Relaxed point defects in GeSiO4 (P3121)

Each is one defect in a periodic cell, named by the atoms that it adds and removes. Nearby atoms may have rearranged, and its site needn't be the most stable one. Unless it was free, the lattice is the bulk crystal's, which may come from another functional.

One O vacancy (Ge12O47Si12, charge +2), loosely relaxed in r2SCAN:
71
Lattice="9.8997 0 0 4.9498 8.5734 0 0 0 11.0593" pbc="T T T"
Ge 1.4 2.243 0.024
Ge 6.355 2.34 0.024
O 5.517 6.755 0.484
O 3.046 2.342 0.586
O 7.977 2.645 0.618
O 10.438 6.878 0.556
O 7.892 5.948 1.271
O 12.829 6.042 1.326
O 5.452 1.695 1.381
O 10.351 1.913 1.456
Si 6.308 6.068 1.701
Si 11.313 6.316 1.803
Si 3.909 1.812 1.851
Si 8.807 2.102 1.903
O 5.689 4.67 2.221
O 3.451 0.294 2.275
O 10.713 4.897 2.338
O 8.286 0.663 2.423
O 6.312 7.087 3.002
O 11.181 7.355 3.042
O 3.709 2.835 3.099
O 8.673 3.169 3.159
Ge 7.846 7.745 3.443
Ge 4.662 4.224 3.592
Ge 7.235 0.068 3.682
Ge 9.653 4.516 3.655
O 8.75 6.054 4.142
O 3.682 5.57 4.15
O 6.141 1.294 4.26
O 5.645 3.785 4.98
O 13.131 8.028 5.031
O 8.096 8.17 5.132
O 10.504 4.199 5.162
Si 3.807 6.568 5.428
Si 6.139 2.335 5.502
Si 8.747 6.779 5.716
O 5.328 6.733 5.955
O 7.632 2.566 6.089
O 10.248 6.985 6.226
O 2.683 2.99 6.339
Si 11.028 3.343 6.409
O 5.214 1.7 6.67
O 7.875 5.927 6.746
O 12.846 5.933 6.681
O 10.233 2.004 6.786
Ge 6.214 6.13 7.338
Ge 8.578 1.923 7.395
Ge 3.682 1.996 7.427
Ge 11.318 6.273 7.408
O 10.686 4.517 7.745
O 8.074 0.347 7.933
O 2.998 0.445 7.865
O 5.622 4.597 7.924
O 6.196 7.258 8.681
O 8.661 3.051 8.753
O 3.804 2.948 8.892
O 11.284 7.213 8.865
Si 4.745 4.217 9.247
Si 9.728 4.161 9.199
Si 7.124 8.494 9.175
Si 12.183 8.53 9.28
O 8.948 5.509 9.576
O 6.304 1.191 9.741
O 3.771 5.451 9.667
O 1.21 1.082 9.776
O 10.782 3.761 10.338
O 8.164 8.063 10.347
O 5.737 3.864 10.483
O 13.187 8.149 10.484
Ge 3.864 6.584 11.002
Ge 8.847 6.589 10.966

One O vacancy (Ge12O47Si12, charge +1, atomic moments summing to 0.7 μB), loosely relaxed in r2SCAN:
71
Lattice="9.8997 0 0 4.9498 8.5734 0 0 0 11.0593" pbc="T T T"
Ge 1.381 2.357 0.009
Ge 3.816 6.547 0.007
Ge 6.264 2.308 0.058
O 5.468 6.751 0.51
O 2.965 2.781 0.59
O 10.424 6.825 0.573
O 7.889 2.534 0.655
O 7.847 5.742 1.029
O 10.295 1.818 1.339
O 5.245 1.744 1.37
O 12.78 6.001 1.385
Si 6.375 6.074 1.666
Si 8.785 1.961 1.877
Si 3.734 2.11 1.865
Si 11.251 6.246 1.85
O 5.755 4.686 2.232
O 2.902 0.822 2.327
O 8.25 0.511 2.372
O 10.637 4.834 2.355
O 6.512 7.094 2.912
O 3.686 3.106 3.14
O 11.141 7.302 3.09
O 8.728 2.946 3.181
Ge 8.1 7.874 3.171
Ge 4.757 4.374 3.646
Ge 7.197 0.037 3.686
Ge 9.674 4.307 3.714
O 6.153 1.347 4.198
O 3.82 5.751 4.184
O 8.642 5.58 4.336
O 5.689 3.824 5.034
O 8.186 8.034 4.972
O 10.744 3.947 5.063
O 13.058 8.106 5.107
Si 6.197 2.353 5.471
Si 13.726 6.682 5.505
Si 8.7 6.631 5.602
O 7.714 2.54 6.024
O 10.233 6.836 6.112
O 5.309 6.918 6.087
O 2.778 2.913 6.424
Si 11.12 3.226 6.422
O 5.335 1.69 6.679
O 12.86 5.955 6.701
O 10.279 1.927 6.846
O 7.857 6.005 6.823
Ge 8.595 1.9 7.379
Ge 6.223 6.228 7.41
Ge 11.283 6.247 7.351
Ge 3.813 1.938 7.472
O 10.701 4.461 7.69
O 3.124 0.396 7.915
O 8.061 0.356 7.971
O 5.597 4.689 7.959
O 8.612 3.079 8.695
O 11.239 7.21 8.801
O 6.219 7.327 8.777
O 3.915 2.902 8.927
Si 9.685 4.194 9.11
Si 7.198 8.537 9.225
Si 4.765 4.233 9.282
Si 12.137 8.502 9.287
O 8.975 5.595 9.422
O 1.344 1.2 9.748
O 3.731 5.4 9.735
O 6.242 1.142 9.78
O 10.654 3.828 10.323
O 8.199 8.097 10.428
O 5.791 3.872 10.486
O 13.122 8.088 10.492
Ge 8.86 6.552 10.905

One interstitial O atom (Ge12O49Si12, charge -2), loosely relaxed in r2SCAN:
73
Lattice="9.8997 0 0 4.9498 8.5734 0 0 0 11.0593" pbc="T T T"
Ge 11.239 2.361 0.046
Ge 8.615 6.59 0.023
Ge 6.105 2.278 0.144
O 4.829 1.104 0.478
O 7.817 2.47 0.622
O 10.262 6.746 0.566
O 5.368 7.087 0.572
O 2.895 2.684 0.705
O 12.668 6.01 1.237
O 10.222 1.669 1.306
O 7.638 5.986 1.349
Si 3.959 1.885 1.762
Si 8.702 1.894 1.829
Si 11.16 6.167 1.778
Si 6.134 6.396 1.845
O 5.448 2.688 2.036
O 3.353 0.408 2.283
O 8.155 0.449 2.335
O 10.61 4.729 2.288
O 5.278 5.157 2.294
O 8.677 2.898 3.121
O 11.094 7.168 3.054
O 6.189 7.408 3.102
O 3.391 2.738 3.185
Ge 4.693 3.922 3.415
Ge 2.342 0.069 3.657
Ge 9.674 4.218 3.682
Ge 12.178 8.39 3.677
O 1.27 1.272 4.344
O 8.686 5.537 4.282
O 6.215 1.007 4.433
O 3.688 5.143 4.375
O 5.85 3.596 4.756
O 13.256 7.758 4.888
O 10.687 3.763 5.044
O 8.236 8.032 5.026
Si 3.859 6.308 5.44
Si 6.352 2.249 5.464
Si 1.419 2.35 5.536
Si 8.81 6.601 5.506
O 7.89 2.477 5.949
O 5.397 6.582 5.901
O 10.352 6.792 5.975
O 2.93 2.568 6.058
O 5.509 1.824 6.793
O 10.486 1.779 6.814
O 7.992 6.043 6.799
O 12.92 5.977 6.813
Ge 8.831 1.961 7.343
Ge 6.329 6.23 7.329
Ge 3.893 2.014 7.417
Ge 11.302 6.306 7.377
O 8.269 0.419 7.935
O 3.292 0.491 8.037
O 5.791 4.739 8.056
O 10.674 4.825 8.06
O 6.172 7.529 8.501
O 8.753 3.149 8.618
O 11.18 7.542 8.617
O 3.799 3.174 8.72
Si 2.205 0.062 9.17
Si 7.212 0.16 9.162
Si 9.663 4.329 9.23
Si 4.793 4.332 9.281
O 6.463 1.509 9.548
O 1.307 1.31 9.675
O 8.641 5.495 9.702
O 3.838 5.594 9.672
O 10.533 3.86 10.512
O 7.896 8.04 10.464
O 12.978 8.195 10.462
O 5.638 3.885 10.564
Ge 13.67 6.7 11.034

One interstitial O atom (Ge12O49Si12, charge -1, atomic moments summing to 0.9 μB), loosely relaxed in r2SCAN:
73
Lattice="9.8997 0 0 4.9498 8.5734 0 0 0 11.0593" pbc="T T T"
Ge 6.231 2.247 0.027
Ge 1.385 2.331 0.041
Ge 8.712 6.561 0.001
O 7.938 2.415 0.51
O 10.363 6.715 0.543
O 4.995 1.014 0.609
O 2.994 2.627 0.619
O 5.418 6.914 0.571
O 12.753 6.011 1.319
O 10.312 1.72 1.372
O 7.748 6.005 1.358
Si 8.759 1.925 1.807
Si 3.986 1.953 1.776
O 5.575 2.569 1.806
Si 11.224 6.199 1.812
Si 6.23 6.324 1.856
O 8.21 0.493 2.346
O 10.673 4.772 2.345
O 3.359 0.531 2.355
O 5.562 4.979 2.402
O 8.636 2.983 3.047
O 11.12 7.253 3.044
O 3.554 2.938 3.113
O 6.198 7.4 3.062
Ge 2.305 0.082 3.662
Ge 4.612 4.21 3.654
Ge 9.642 4.268 3.67
Ge 12.148 8.522 3.668
O 8.645 5.588 4.248
O 6.163 1.2 4.299
O 1.25 1.333 4.275
O 3.61 5.487 4.336
O 5.699 3.704 4.958
O 13.138 7.992 5.013
O 8.18 8.057 5.042
O 10.61 3.774 5.052
Si 6.264 2.288 5.496
Si 11.238 2.355 5.524
Si 8.748 6.614 5.506
Si 13.683 6.555 5.531
O 7.794 2.508 5.996
O 2.858 2.589 6.035
O 5.327 6.765 5.979
O 10.283 6.806 5.996
O 5.418 1.71 6.756
O 10.408 1.731 6.77
O 7.914 6.014 6.767
O 12.858 6.027 6.828
Ge 8.766 1.916 7.34
Ge 6.276 6.218 7.348
Ge 3.806 1.955 7.375
Ge 11.218 6.257 7.38
O 8.233 0.347 7.896
O 3.175 0.434 7.964
O 5.672 4.696 7.95
O 10.622 4.738 7.998
O 3.763 3.076 8.718
O 8.738 3.056 8.666
O 6.2 7.38 8.663
O 11.153 7.438 8.674
Si 7.226 0.043 9.147
Si 4.752 4.261 9.225
Si 9.667 4.252 9.222
Si 7.172 8.562 9.204
O 6.432 1.381 9.512
O 1.303 1.208 9.739
O 8.67 5.436 9.711
O 3.795 5.49 9.695
O 8.083 8.065 10.444
O 13.04 8.125 10.436
O 5.684 3.815 10.453
O 10.597 3.82 10.477
Ge 13.701 6.623 11.032

One interstitial Ge atom (Ge13O48Si12, charge +4), loosely relaxed in r2SCAN:
73
Lattice="9.8997 0 0 4.9498 8.5734 0 0 0 11.0593" pbc="T T T"
Ge 13.692 6.648 0.084
O 10.467 6.869 0.538
O 5.47 6.761 0.583
O 2.77 2.512 0.72
O 7.593 2.784 0.776
O 5.202 1.598 1.116
O 10.004 1.662 1.098
Ge 5.82 3.231 1.289
O 7.893 6.103 1.366
O 12.789 6.076 1.461
Si 3.695 1.767 1.791
Si 6.386 6.359 1.831
Si 8.685 1.951 1.926
Si 11.22 6.266 1.86
O 8.034 0.555 2.337
O 5.912 4.751 2.319
O 10.618 4.822 2.294
O 3.177 0.473 2.525
O 4.212 3.089 2.713
O 8.651 3.022 3.115
O 11.048 7.269 3.132
O 6.124 7.229 3.152
Ge 9.67 4.352 3.69
Ge 12.066 8.545 3.733
Ge 4.77 4.345 3.828
Ge 7.083 8.53 3.862
O 3.722 5.634 4.234
O 1.162 1.33 4.334
O 6.19 1.369 4.266
O 8.587 5.588 4.277
O 10.718 3.839 5.006
O 5.776 3.807 5.114
O 13.111 8.056 5.066
O 8.072 8.014 5.188
Si 11.272 2.419 5.537
Si 6.304 2.321 5.573
Si 8.712 6.57 5.57
Si 13.697 6.627 5.566
O 2.938 2.565 5.964
O 10.262 6.824 5.985
O 7.839 2.56 6.073
O 5.331 6.781 6.055
O 5.477 1.741 6.829
O 7.927 5.911 6.835
O 12.852 5.943 6.775
O 10.492 1.916 6.891
Ge 8.825 1.841 7.297
Ge 11.205 6.198 7.306
Ge 3.818 1.921 7.359
Ge 6.311 6.226 7.41
O 8.347 0.303 7.925
O 3.205 0.404 7.945
O 10.513 4.698 7.936
O 5.738 4.694 8.105
O 11.23 7.316 8.675
O 3.787 3.028 8.752
O 6.253 7.344 8.753
O 8.569 3.061 8.877
Si 12.262 8.457 9.121
Si 2.247 0.011 9.194
Si 4.643 4.295 9.213
Si 9.675 4.392 9.255
O 6.474 1.267 9.49
O 1.264 1.239 9.616
O 8.632 5.5 9.778
O 3.728 5.398 9.895
Ge 7.206 2.72 10.02
O 13.126 8.14 10.449
O 5.788 3.791 10.506
O 10.553 3.868 10.485
O 8.116 8.224 10.503
Ge 11.142 2.303 10.988
Ge 8.819 6.727 11.056

One interstitial Ge atom (Ge13O48Si12, charge +2), loosely relaxed in r2SCAN:
73
Lattice="9.8997 0 0 4.9498 8.5734 0 0 0 11.0593" pbc="T T T"
Ge 13.666 6.619 0.03
O 7.792 2.124 0.628
O 2.935 2.601 0.585
O 10.444 6.941 0.568
O 5.325 7.083 0.675
Ge 7.639 4.26 0.919
O 5.226 1.499 1.301
O 10.303 1.646 1.334
O 7.754 6.444 1.29
O 12.728 5.973 1.363
Si 3.756 1.962 1.831
Si 11.209 6.258 1.846
Si 8.806 1.729 1.896
Si 6.222 6.575 1.898
O 10.514 4.851 2.269
O 5.909 4.976 2.265
O 3.104 0.603 2.393
O 8.362 0.355 2.563
O 8.59 3.063 2.861
O 3.867 3.072 2.999
O 11.111 7.257 3.114
O 6.105 7.415 3.242
Ge 4.858 4.355 3.62
Ge 9.613 4.3 3.679
Ge 2.222 0.109 3.82
Ge 12.14 8.48 3.811
O 6.252 1.321 4.223
O 8.545 5.575 4.225
O 3.852 5.655 4.189
O 1.222 1.419 4.373
O 5.861 3.813 4.939
O 10.596 3.844 5.044
O 8.222 8.066 5.066
O 13.045 7.95 5.205
Si 6.341 2.355 5.477
Si 8.742 6.59 5.499
Si 11.225 2.454 5.622
Si 3.835 6.528 5.57
O 10.307 6.717 5.908
O 7.866 2.544 5.994
O 2.856 2.746 6.067
O 5.331 6.789 6.126
O 5.449 1.79 6.702
O 12.87 5.76 6.719
O 7.959 6.015 6.8
O 10.41 1.861 6.886
Ge 11.235 6.08 7.25
Ge 3.844 2.032 7.338
Ge 8.747 1.984 7.408
Ge 6.344 6.221 7.435
O 3.103 0.519 7.806
O 8.186 0.408 7.924
O 10.513 4.663 7.98
O 5.83 4.679 8.086
O 11.243 7.207 8.593
O 3.934 2.996 8.813
O 8.591 3.091 8.784
O 6.332 7.354 8.78
Si 2.255 0.1 9.115
Si 12.15 8.439 9.078
Si 9.593 4.285 9.245
Si 4.878 4.212 9.303
O 6.122 1.016 9.521
O 1.263 1.254 9.668
O 3.949 5.404 9.853
O 8.638 5.491 9.877
O 8.287 8.374 10.318
O 12.993 8.076 10.415
O 10.473 3.835 10.542
O 5.854 3.654 10.559
Ge 6.155 1.935 10.972
Ge 11.217 2.329 11.045
Ge 8.841 6.883 10.976

One interstitial Ge atom (Ge13O48Si12, charge +3, atomic moments summing to 0.9 μB), loosely relaxed in r2SCAN:
73
Lattice="9.8997 0 0 4.9498 8.5734 0 0 0 11.0593" pbc="T T T"
Ge 8.707 6.545 0.037
Ge 13.588 6.722 0.016
O 5.344 6.765 0.599
O 10.317 6.805 0.624
O 2.914 2.444 0.723
O 7.64 2.855 0.712
O 10.064 1.789 1.136
Ge 5.951 3.236 1.115
O 7.674 5.847 1.301
O 12.711 6.043 1.363
O 5.224 1.77 1.642
Si 8.658 2.026 1.843
Si 6.194 6.208 1.835
Si 11.183 6.231 1.88
Si 3.622 1.82 2.032
O 8.025 0.607 2.253
O 5.605 4.611 2.28
O 10.623 4.783 2.341
O 3.136 0.346 2.428
O 8.613 3.007 3.124
O 11.112 7.257 3.136
O 3.513 2.922 3.236
O 6.088 7.097 3.162
Ge 9.67 4.283 3.723
Ge 12.14 8.557 3.677
Ge 7.08 8.415 3.792
Ge 4.56 4.148 3.877
O 1.222 1.27 4.236
O 3.691 5.574 4.279
O 8.651 5.566 4.322
O 6.213 1.258 4.372
O 13.285 8.078 4.935
O 5.78 3.739 5.042
O 10.716 3.744 5.023
O 8.033 7.961 5.174
Si 1.45 2.324 5.457
Si 3.857 6.641 5.517
Si 6.346 2.299 5.596
Si 8.746 6.564 5.598
O 2.993 2.526 5.937
O 5.402 6.693 6.005
O 10.275 6.911 6.008
O 7.879 2.566 6.09
O 10.602 1.722 6.781
O 12.898 6.137 6.793
O 5.504 1.797 6.884
O 7.971 5.896 6.878
Ge 8.956 1.838 7.257
Ge 3.83 1.936 7.377
Ge 6.33 6.188 7.402
Ge 11.271 6.423 7.353
O 8.363 0.354 7.925
O 10.694 4.875 7.944
O 3.273 0.411 8.005
O 5.761 4.67 8.199
O 8.971 3.014 8.698
O 3.67 3.122 8.692
O 6.236 7.36 8.69
O 11.195 7.567 8.69
Si 7.303 0.131 9.149
Si 9.902 4.344 9.206
Si 4.524 4.352 9.248
Si 7.217 8.545 9.203
O 6.574 1.558 9.484
Ge 7.219 3.199 9.605
O 1.326 1.203 9.677
O 3.634 5.587 9.714
O 8.703 5.291 9.809
O 10.844 3.898 10.423
O 8.082 8.044 10.488
O 13.053 8.27 10.495
O 5.512 3.851 10.558
Ge 1.354 2.308 11.024

One interstitial Ge atom (Ge13O48Si12, charge +1, atomic moments summing to 0.7 μB), loosely relaxed in r2SCAN:
73
Lattice="9.8997 0 0 4.9498 8.5734 0 0 0 11.0593" pbc="T T T"
Ge 1.395 2.241 0.022
O 8.139 2.016 0.551
O 3.022 2.541 0.56
O 10.425 6.842 0.601
O 5.289 6.941 0.554
Ge 7.96 4.106 0.993
O 5.405 1.708 1.337
O 7.715 6.433 1.288
O 10.509 1.532 1.448
O 12.741 5.938 1.356
Si 3.888 1.998 1.83
Si 6.168 6.499 1.823
Si 8.964 1.615 1.907
Si 11.233 6.215 1.872
O 3.313 0.594 2.405
O 10.627 4.787 2.354
O 5.853 4.98 2.355
O 8.411 0.278 2.573
O 8.699 2.928 2.917
O 3.807 3.106 3.013
O 11.12 7.245 3.118
O 6.067 7.479 3.086
Ge 2.253 0.084 3.703
Ge 9.656 4.233 3.707
Ge 4.806 4.372 3.665
Ge 12.133 8.496 3.787
O 6.24 1.329 4.22
O 8.567 5.498 4.227
O 1.211 1.352 4.306
O 3.779 5.644 4.279
O 5.808 3.797 4.985
O 8.16 7.984 5.005
O 10.605 3.778 5.089
O 13 8.003 5.221
Si 6.33 2.345 5.491
Si 8.708 6.539 5.49
Si 11.239 2.36 5.569
Si 13.688 6.588 5.606
O 2.893 2.601 5.936
O 7.864 2.52 5.995
O 10.253 6.703 5.954
O 5.302 6.87 6.106
O 5.461 1.756 6.73
O 12.83 5.901 6.804
O 7.892 5.952 6.768
O 10.435 1.793 6.857
Ge 3.822 1.98 7.29
Ge 8.777 1.971 7.396
Ge 6.282 6.206 7.399
Ge 11.209 6.254 7.359
O 3.112 0.462 7.791
O 8.199 0.449 8.02
O 5.612 4.698 7.969
O 10.623 4.79 8.115
O 3.663 3.077 8.645
O 11.083 7.496 8.596
O 8.665 3.137 8.714
O 6.351 7.3 8.773
Si 2.283 0.037 9.112
Si 7.134 0.062 9.187
Si 4.595 4.291 9.173
Si 9.663 4.273 9.288
O 6.237 1.333 9.649
O 3.639 5.53 9.623
O 1.291 1.183 9.688
O 8.658 5.417 9.932
O 8.332 8.31 10.29
O 5.415 3.857 10.495
O 12.881 8.096 10.491
O 10.499 3.731 10.583
Ge 6.315 2.403 11.049
Ge 13.58 6.594 11.014
Ge 8.821 6.826 11.013

O in place of one Si atom (Ge12O49Si11, charge +2), loosely relaxed in r2SCAN:
72
Lattice="9.8997 0 0 4.9498 8.5734 0 0 0 11.0593" pbc="T T T"
Ge 1.398 2.22 0.027
Ge 8.758 6.58 0.012
Ge 13.701 6.606 0.019
O 3.029 2.445 0.54
O 7.97 2.542 0.562
O 5.432 6.824 0.618
O 10.378 6.915 0.573
O 10.313 1.632 1.332
O 5.397 1.727 1.37
O 7.818 6.004 1.367
O 12.734 6.049 1.367
Si 8.779 1.929 1.831
Si 11.209 6.296 1.845
Si 3.874 1.945 1.858
Si 6.287 6.24 1.866
O 8.201 0.508 2.342
O 10.594 4.859 2.278
O 3.303 0.513 2.377
O 5.743 4.802 2.359
O 3.712 3.024 3.06
O 8.701 2.982 3.067
O 6.22 7.281 3.119
O 11.11 7.299 3.113
Ge 2.258 0.021 3.701
Ge 7.2 0.007 3.694
Ge 4.723 4.306 3.696
Ge 9.654 4.322 3.659
O 6.182 1.325 4.242
O 1.258 1.319 4.288
O 8.641 5.606 4.313
O 3.792 5.655 4.304
O 5.731 3.794 5.045
O 10.68 3.812 4.992
O 8.218 8.073 5.077
O 13.135 8.089 5.064
Si 6.33 2.353 5.486
Si 11.252 2.386 5.512
Si 8.803 6.623 5.573
Si 13.74 6.674 5.568
O 7.869 2.553 5.946
O 2.901 2.652 5.951
O 10.332 6.834 6.026
O 5.357 6.981 6.124
O 5.516 1.775 6.771
O 10.437 1.816 6.797
O 12.917 6.024 6.808
O 7.957 6.062 6.854
Ge 3.849 1.966 7.274
Ge 8.774 1.954 7.329
O 3.142 0.326 7.436
Ge 11.278 6.238 7.382
Ge 6.33 6.291 7.391
O 10.639 4.713 7.947
O 8.178 0.436 7.952
O 5.669 4.836 8.06
O 3.805 3.019 8.68
O 8.665 3.103 8.656
O 11.215 7.369 8.719
O 6.215 7.337 9.021
Si 7.234 0.001 9.206
Si 9.69 4.243 9.169
Si 4.704 4.26 9.249
O 7.018 8.461 9.309
O 1.177 0.904 9.666
O 6.265 1.196 9.713
O 8.775 5.475 9.728
O 3.712 5.432 9.768
O 10.661 3.643 10.337
O 13.138 8.133 10.446
O 5.663 3.832 10.483
O 8 8.222 10.688
Ge 6.324 2.318 11.058

O in place of one Si atom (Ge12O49Si11, charge -2), loosely relaxed in r2SCAN:
72
Lattice="9.8997 0 0 4.9498 8.5734 0 0 0 11.0593" pbc="T T T"
O 2.735 2.501 0.442
O 10.413 6.98 0.574
O 7.795 2.672 0.716
O 5.42 6.836 0.733
O 12.823 6.046 1.102
O 5.172 1.697 1.202
O 10.228 1.799 1.225
O 7.87 6.192 1.318
Si 3.644 1.985 1.681
Si 11.365 6.287 1.711
Si 8.774 2.043 1.856
Si 6.339 6.226 1.878
O 3.16 0.543 2.288
O 10.695 4.921 2.332
O 8.259 0.596 2.353
O 5.915 4.734 2.364
O 3.726 3.038 2.938
O 11.286 7.275 3.023
O 8.789 3.052 3.131
O 6.238 7.2 3.182
Ge 4.877 4.155 3.673
Ge 9.779 4.372 3.726
Ge 12.268 8.549 3.684
Ge 7.204 8.563 3.691
O 1.27 1.327 4.237
O 3.903 5.471 4.296
O 6.38 1.268 4.371
O 8.647 5.498 4.468
O 5.881 3.65 5.021
O 10.886 3.812 4.988
O 13.248 7.938 4.989
O 8.16 8.023 5.064
Si 1.447 2.339 5.505
Si 3.872 6.515 5.54
Si 6.548 2.284 5.654
Si 8.616 6.585 5.698
O 3.018 2.373 5.97
O 10.165 6.841 6.131
O 8.023 2.478 6.238
O 5.302 6.815 6.204
O 12.782 5.898 6.675
O 5.59 1.664 6.826
O 10.538 1.783 6.759
O 7.717 6.108 6.957
Ge 3.935 1.76 7.358
Ge 11.23 6.243 7.383
Ge 9.103 1.986 7.746
Ge 6.069 6.189 7.69
O 5.467 4.503 7.834
O 3.737 0.067 7.999
O 8.263 0.458 7.979
O 10.576 4.761 8.027
O 3.698 2.815 8.736
O 8.518 3.366 8.723
O 11.322 7.38 8.7
Si 4.593 4.11 9.145
O 7.723 8.492 9.065
Si 7.331 0.008 9.21
O 5.579 6.875 9.208
O 10.446 1.634 9.319
Si 9.554 4.487 9.269
O 8.66 5.784 9.645
O 6.366 1.211 9.71
O 3.539 5.221 9.686
O 5.59 3.818 10.406
O 8.396 8.515 10.369
O 13.179 8.116 10.459
O 10.414 4.084 10.587
Ge 4.048 6.565 10.745
Ge 10.98 2.397 10.787
Ge 6.252 2.332 11.041
Ge 8.783 6.858 11.018

O in place of one Si atom (Ge12O49Si11, charge -4), loosely relaxed in r2SCAN:
72
Lattice="9.8997 0 0 4.9498 8.5734 0 0 0 11.0593" pbc="T T T"
O 3.787 0.469 0.036
O 2.675 2.633 0.461
O 10.215 6.958 0.554
O 7.865 2.678 0.659
O 5.165 6.728 0.797
O 10.205 1.748 1.219
O 12.527 5.883 1.235
O 7.71 6.314 1.215
Si 3.68 1.624 1.333
O 5.338 1.88 1.33
Si 11.019 6.252 1.716
Si 8.736 1.957 1.823
Si 6.251 6.22 1.871
O 8.126 0.516 2.26
O 10.404 4.853 2.264
O 3.12 0.466 2.356
O 5.915 4.71 2.357
O 3.695 2.866 2.815
O 11.141 7.204 3.057
O 8.715 2.868 3.178
O 6.113 7.209 3.177
Ge 4.85 3.927 3.565
Ge 9.665 4.242 3.714
Ge 12.245 8.418 3.659
Ge 7.132 8.538 3.707
O 1.179 1.238 4.363
O 4.039 5.286 4.39
O 8.634 5.47 4.402
O 6.426 1.047 4.539
O 13.401 7.793 4.806
O 5.997 3.508 4.86
O 10.885 3.8 4.897
O 8.232 7.972 4.943
Si 1.49 2.367 5.506
Si 4.039 6.44 5.513
Si 8.765 6.599 5.582
Si 6.572 2.22 5.688
O 3.058 2.474 5.872
O 10.338 6.795 5.948
O 5.446 6.892 6.198
O 8.048 2.464 6.285
O 12.923 5.981 6.709
O 10.59 1.993 6.832
O 7.961 5.992 6.846
O 5.588 1.777 6.883
Ge 3.855 1.662 7.304
Ge 11.316 6.296 7.317
O 3.319 0.097 7.628
Ge 6.419 6.342 7.604
Ge 9.148 2.097 7.827
O 5.591 4.78 7.871
O 8.374 0.503 8.033
O 10.664 4.869 8.06
O 3.774 2.974 8.553
O 11.311 7.511 8.565
O 8.556 3.545 8.703
Si 4.667 4.206 9.07
Si 7.347 0.052 9.182
Si 9.587 4.667 9.298
O 6.149 6.917 9.283
O 10.333 1.66 9.366
O 3.65 5.364 9.645
O 8.781 6.003 9.64
O 6.445 1.294 9.668
O 6.983 7.889 9.971
O 5.617 3.847 10.35
O 13.06 8.034 10.478
O 10.436 4.138 10.581
Ge 10.962 2.437 10.79
Ge 8.502 7.278 10.932
Ge 6.283 2.38 11.024
Ge 13.581 6.456 11.021

O in place of one Si atom (Ge12O49Si11, charge +1, atomic moments summing to 0.8 μB), loosely relaxed in r2SCAN:
72
Lattice="9.8997 0 0 4.9498 8.5734 0 0 0 11.0593" pbc="T T T"
Ge 1.39 2.202 0.032
Ge 8.72 6.565 0.025
Ge 13.682 6.606 0.013
O 3.025 2.444 0.534
O 7.974 2.535 0.562
O 5.404 6.837 0.626
O 10.335 6.919 0.584
O 12.696 6.046 1.347
O 5.394 1.728 1.354
O 10.319 1.657 1.365
O 7.785 5.97 1.37
Si 8.776 1.933 1.841
Si 11.178 6.295 1.846
Si 3.871 1.938 1.852
Si 6.259 6.243 1.869
O 8.198 0.503 2.332
O 5.692 4.808 2.336
O 10.571 4.862 2.296
O 3.297 0.506 2.36
O 3.713 3.015 3.057
O 8.686 2.976 3.079
O 6.214 7.281 3.12
O 11.106 7.304 3.112
Ge 2.27 0.01 3.704
Ge 7.197 0.013 3.688
Ge 4.719 4.301 3.698
Ge 9.646 4.306 3.684
O 6.206 1.345 4.241
O 1.274 1.323 4.277
O 3.781 5.64 4.313
O 8.628 5.581 4.326
O 5.777 3.822 5.015
O 10.696 3.806 4.996
O 8.214 8.082 5.073
O 13.134 8.084 5.054
Si 1.385 2.385 5.506
Si 6.378 2.388 5.471
Si 8.786 6.635 5.551
Si 13.733 6.669 5.565
O 7.925 2.567 5.92
O 2.93 2.657 5.945
O 10.319 6.829 6.016
O 5.349 6.983 6.122
O 5.585 1.849 6.778
O 10.476 1.801 6.795
O 12.91 6.036 6.811
O 7.951 6.085 6.855
Ge 3.911 2.001 7.245
Ge 8.807 1.956 7.309
Ge 11.269 6.246 7.373
Ge 6.324 6.305 7.398
O 3.309 0.321 7.494
O 8.19 0.442 7.936
O 10.64 4.724 7.957
O 5.656 4.835 8.035
O 8.685 3.091 8.649
O 3.815 3.015 8.682
O 11.21 7.383 8.706
O 6.185 7.285 9.048
Si 7.237 0.011 9.186
Si 9.693 4.238 9.175
Si 4.707 4.262 9.241
O 6.995 8.424 9.365
O 1.12 0.871 9.726
O 6.274 1.211 9.696
O 8.77 5.461 9.737
O 3.712 5.429 9.763
O 10.664 3.635 10.344
O 13.126 8.134 10.434
O 5.675 3.835 10.47
O 7.9 8.182 10.728
Ge 6.333 2.323 11.05
